Relaxed structures: I4/mcm Ta2B(001) on Fm-3m Cu(100)

1 cell of Ta2B(001) on 5 of Cu(100), with [100] along [01-3]; the film is strained by −2.2% and −2.2% in the plane and +1.9% along its normal. The learned potential PET-MAD placed the film on the substrate, for up to three pairs of terminations. DFT then relaxed up to 6 Å on each side of the interface, with the rest of the substrate held and the rest of the film rigid, and the same atoms of each slab alone.

The strained slab of I4/mcm Ta2B(001) alone (10 B and 20 Ta atoms), relaxed in r2SCAN+rVV10:
30
Lattice="2.5239 5.0479 0 -5.0479 2.5239 0 0 0 25.6" pbc="T T F"
B -1.263 1.261 7.181
Ta -1.3 3.406 7.874
Ta -4.165 3.822 7.874
Ta 1.298 4.164 7.874
Ta -0.884 6.272 7.874
B -1.263 1.261 8.969
B -2.525 5.047 9.264
Ta 0.368 2.505 10.342
Ta -2.507 2.891 10.343
Ta -0.369 5.065 10.343
Ta -2.543 7.202 10.342
B -2.525 5.047 11.389
B -1.263 1.261 11.689
Ta -1.266 3.363 12.801
Ta -4.207 3.788 12.801
Ta 1.264 4.207 12.801
Ta -0.842 6.305 12.802
B -1.265 1.26 13.937
B -2.526 5.046 14.088
Ta 0.402 2.492 15.282
Ta -2.495 2.927 15.28
Ta -0.405 5.075 15.281
Ta -2.555 7.167 15.281
B -2.527 5.046 16.424
B -1.265 1.262 16.609
Ta -1.295 3.396 17.738
Ta -4.176 3.818 17.741
Ta 1.292 4.175 17.738
Ta -0.873 6.28 17.738
B -1.265 1.26 18.382

The interface (10 B, 35 Cu and 20 Ta atoms), relaxed in r2SCAN+rVV10:
65
Lattice="2.5239 5.0479 0 -5.0479 2.5239 0 0 0 38.4" pbc="T T F"
Cu -2.524 2.523 7.591
Cu 0 2.523 7.591
Cu -2.524 5.047 7.591
Cu 0 5.047 7.591
Cu -2.524 7.57 7.591
Cu -1.263 1.261 9.309
Cu -3.787 3.784 9.309
Cu -1.263 3.784 9.309
Cu 1.261 3.784 9.309
Cu -1.263 6.308 9.309
Cu 0.001 0.001 11.087
Cu -2.523 2.525 11.087
Cu 0.001 2.525 11.087
Cu -2.523 5.049 11.087
Cu 0.001 5.049 11.087
Cu -1.262 1.262 12.841
Cu -3.786 3.786 12.841
Cu -1.262 3.786 12.841
Cu 1.262 3.786 12.841
Cu -1.262 6.31 12.841
Cu -2.531 2.525 14.621
Cu 0 2.524 14.601
Cu -2.517 5.046 14.621
Cu 0.002 5.055 14.621
Cu -2.525 7.564 14.621
Cu -1.254 1.279 16.375
Cu -3.803 3.793 16.375
Cu -1.245 3.778 16.375
Cu 1.254 3.768 16.375
Cu -1.262 6.309 16.412
Cu -0.021 0.02 18.139
Cu -2.503 2.545 18.139
Cu -2.544 5.025 18.139
Cu 0.022 5.027 18.139
Cu 0.001 2.523 18.3
Ta -1.66 1.274 20.33
Ta -3.798 3.385 20.33
Ta 1.662 3.771 20.331
Ta -1.248 4.183 20.33
B -1.261 6.308 21.464
B 0.001 2.522 21.57
Ta 0.009 0.41 22.803
Ta -2.111 2.514 22.803
Ta -0.007 4.635 22.802
Ta -2.934 5.054 22.802
B 0.001 2.522 23.991
B -1.261 6.308 24.057
Ta -1.673 1.252 25.258
Ta -3.777 3.372 25.257
Ta 1.675 3.792 25.257
Ta -1.269 4.197 25.257
B 0.001 2.522 26.446
B -1.261 6.308 26.448
Ta 0.018 0.425 27.724
Ta -2.096 2.505 27.725
Ta -0.017 4.619 27.726
Ta -2.95 5.066 27.724
B 0.002 2.522 29.004
B -1.26 6.307 29.004
Ta -1.688 1.281 30.202
Ta -3.802 3.357 30.202
Ta 1.692 3.766 30.202
Ta -1.239 4.213 30.204
B 0.004 2.52 30.871
B -1.26 6.309 30.873

The strained slab of I4/mcm Ta2B(001) alone (10 B and 20 Ta atoms), relaxed in r2SCAN+rVV10:
30
Lattice="2.5239 5.0479 0 -5.0479 2.5239 0 0 0 24" pbc="T T F"
Ta -1.679 1.247 6.744
Ta -3.773 3.362 6.744
Ta 1.684 3.792 6.744
Ta -1.27 4.201 6.744
B 0.002 2.52 7.887
B -1.26 6.306 7.896
Ta 0.014 0.422 9.185
Ta -2.095 2.507 9.185
Ta -0.01 4.617 9.185
Ta -2.948 5.056 9.185
B 0.002 2.52 10.4
B -1.26 6.306 10.392
Ta -1.677 1.245 11.643
Ta -3.771 3.364 11.643
Ta 1.682 3.794 11.643
Ta -1.272 4.199 11.643
B 0.003 2.519 12.833
B -1.26 6.305 12.835
Ta 0.02 0.423 14.111
Ta -2.095 2.502 14.112
Ta -0.015 4.617 14.113
Ta -2.948 5.063 14.111
B 0.004 2.52 15.391
B -1.258 6.305 15.391
Ta -1.687 1.278 16.59
Ta -3.801 3.355 16.589
Ta 1.693 3.763 16.589
Ta -1.238 4.21 16.591
B 0.005 2.517 17.258
B -1.258 6.307 17.26

The interface (10 B, 35 Cu and 20 Ta atoms), relaxed in r2SCAN+rVV10:
65
Lattice="2.5239 5.0479 0 -5.0479 2.5239 0 0 0 35.84" pbc="T T F"
Cu -2.524 2.523 6.571
Cu 0 2.523 6.571
Cu -2.524 5.047 6.571
Cu 0 5.047 6.571
Cu -2.524 7.57 6.571
Cu -1.263 1.261 8.289
Cu -3.787 3.784 8.289
Cu -1.263 3.784 8.289
Cu 1.261 3.784 8.289
Cu -1.263 6.308 8.289
Cu 0.001 0.001 10.067
Cu -2.523 2.525 10.067
Cu 0.001 2.525 10.067
Cu -2.523 5.049 10.067
Cu 0.001 5.049 10.067
Cu -1.262 1.262 11.821
Cu -3.786 3.786 11.821
Cu -1.262 3.786 11.821
Cu 1.262 3.786 11.821
Cu -1.262 6.31 11.821
Cu -2.524 2.523 13.595
Cu 0.006 2.528 13.589
Cu 0.005 5.042 13.589
Cu 2.518 5.043 13.589
Cu -2.528 5.053 13.589
Cu -1.252 1.245 15.349
Cu -3.795 3.8 15.348
Cu -1.246 3.794 15.349
Cu -1.277 6.299 15.349
Cu 1.262 3.785 15.399
Cu -2.524 2.523 17.026
Cu -0.031 2.49 17.18
Cu -5.015 2.552 17.18
Cu -2.492 5.014 17.179
Cu -0.03 5.078 17.181
B 1.263 3.782 18.331
B -2.522 2.518 18.939
Ta -1.251 0.816 19.456
Ta -0.82 3.79 19.455
Ta -3.793 4.222 19.454
Ta -1.702 6.295 19.455
B -2.523 2.519 20.685
B 1.263 3.78 20.755
Ta -4.621 2.522 21.942
Ta -0.424 2.515 21.942
Ta -2.519 4.617 21.942
Ta -0.002 5.468 21.942
B 1.263 3.78 23.138
B -2.522 2.518 23.205
Ta -1.263 0.834 24.406
Ta -0.839 3.777 24.405
Ta -3.782 4.203 24.405
Ta -1.682 6.308 24.405
B -2.522 2.516 25.624
B 1.263 3.778 25.625
Ta -4.616 2.491 26.878
Ta -0.428 2.545 26.879
Ta -2.55 4.612 26.88
Ta 0.028 5.471 26.879
B -2.521 2.516 28.13
B 1.266 3.778 28.129
Ta -1.268 0.831 29.299
Ta -0.835 3.772 29.298
Ta -3.776 4.205 29.299
Ta -1.684 6.316 29.299

The strained slab of I4/mcm Ta2B(001) alone (10 B and 20 Ta atoms), relaxed in r2SCAN+rVV10:
30
Lattice="2.5239 5.0479 0 -5.0479 2.5239 0 0 0 24" pbc="T T F"
B -2.521 2.514 6.743
B 1.265 3.776 6.743
Ta -1.259 0.831 7.438
Ta -0.838 3.776 7.438
Ta -3.783 4.197 7.438
Ta -1.68 6.3 7.438
B -2.521 2.514 8.625
B 1.265 3.776 8.625
Ta -4.625 2.515 9.906
Ta -0.418 2.513 9.907
Ta -2.52 4.617 9.907
Ta 0.002 5.459 9.907
B -2.521 2.514 11.15
B 1.265 3.776 11.148
Ta -1.262 0.83 12.368
Ta -0.838 3.773 12.368
Ta -3.781 4.199 12.367
Ta -1.68 6.304 12.367
B -2.52 2.512 13.586
B 1.265 3.774 13.587
Ta -4.615 2.487 14.841
Ta -0.426 2.541 14.841
Ta -2.548 4.608 14.842
Ta 0.029 5.467 14.841
B -2.519 2.511 16.092
B 1.267 3.773 16.092
Ta -1.267 0.827 17.261
Ta -0.833 3.767 17.26
Ta -3.774 4.2 17.262
Ta -1.682 6.312 17.262
